Relaxed point defects in La4Pd3Sn (Pmm2)

Each is one defect in a periodic cell, named by the atoms that it adds and removes. Nearby atoms may have rearranged, and its site needn't be the most stable one. Unless it was free, the lattice is the bulk crystal's, which may come from another functional.

One interstitial Si atom (La32Pd24SiSn8), relaxed in r2SCAN with the lattice free:
65
Lattice="-8.5045 -9.3215 0.0011 8.503 0 11.2096 -17.006 18.6428 -22.4193" pbc="T T T"
Pd -23.298 9.32 -19.805
Pd -19.035 13.989 -19.817
La -14.853 14 -16.803
La -19.036 9.32 -16.71
Pd -16.963 11.655 -16.198
Pd -12.615 16.301 -16.197
Pd -12.758 14.049 -14.36
Pd -16.946 9.32 -14.333
La -10.629 12.054 -13.877
La -14.869 6.927 -13.846
La -14.869 11.712 -13.846
La -10.519 16.279 -13.841
La -16.935 9.32 -11.252
La -16.916 4.66 -11.155
La -12.694 9.32 -11.223
La -12.715 4.629 -11.134
Sn -14.812 2.288 -10.469
Sn -10.578 6.954 -10.501
Sn -10.578 11.685 -10.501
Sn -14.829 7 -10.448
Pd -14.808 -0.002 -8.629
Pd -14.846 4.656 -8.608
Pd -10.532 4.65 -8.608
Pd -10.585 9.32 -8.639
La -12.673 6.997 -7.959
La -8.454 7.021 -7.976
La -8.454 11.618 -7.976
La -12.689 2.303 -7.928
La -6.349 4.639 -5.593
La -10.525 4.678 -5.629
La -6.422 9.32 -5.539
La -10.73 -0.002 -5.356
Pd -4.282 6.934 -4.979
Pd -8.46 6.984 -4.988
Pd -4.282 11.705 -4.979
Pd -8.416 2.163 -4.818
Si -8.303 -0.002 -3.266
Pd -4.255 4.59 -3.151
Pd -8.378 4.678 -3.158
Pd -4.599 9.32 -3.194
La -2.126 6.585 -2.667
La -6.243 -2.345 -2.641
La -6.243 2.342 -2.641
La -2.016 2.361 -2.631
Pd -2.038 9.32 -2.247
La -4.162 -0.002 -0.054
La -8.476 -0.002 -0.038
La -8.413 -4.664 0.055
La -4.212 -4.633 0.075
Sn -6.309 -2.292 0.74
Sn -2.043 -2.325 0.749
Sn -2.043 2.321 0.749
Sn -6.326 -7.003 0.761
Pd -6.343 -4.659 2.602
Pd -2.07 -0.002 2.623
La -4.17 -7.001 3.25
La -4.186 -2.307 3.281
La 0.061 -2.192 3.326
La 0.061 2.188 3.326
La -2.022 -4.681 5.581
La 2.366 -0.002 5.711
Pd 4.391 2.338 6.222
Pd 0.087 -2.167 6.392
Pd 0.125 -4.682 8.051
Pd 4.452 -0.002 8.069
